Relaxed structures from a DFT study of a free-standing (100) film of 2 cation layers cut from monoclinic (P21/c) Hf0.5Zr0.5O2; Hf and Zr in alternate planes, bare

They can include metastable forms, forms that only their symmetry keeps from distorting, and reference structures, such as a clean host or a free molecule. Many lattices were held, and may come from another functional. Learned potentials proposed many of the starting structures, and made any amorphous part.

A film (2 Hf, 8 O and 2 Zr atoms), relaxed in r2SCAN+rVV10:
12
Lattice="5.2088 0 0 0 5.2685 0 0 0 18.2" pbc="T T F"
O 0.954 1.295 7.007
O 1.626 3.916 7.005
Zr 2.212 0.235 8.007
Hf 0.397 2.865 8.088
O 3.874 1.518 8.668
O 3.981 4.127 8.665
O 1.377 1.696 9.534
O 1.27 4.305 9.532
Hf 3.001 2.959 10.111
Zr 4.817 0.321 10.193
O 4.23 1.908 11.195
O 3.559 4.529 11.192
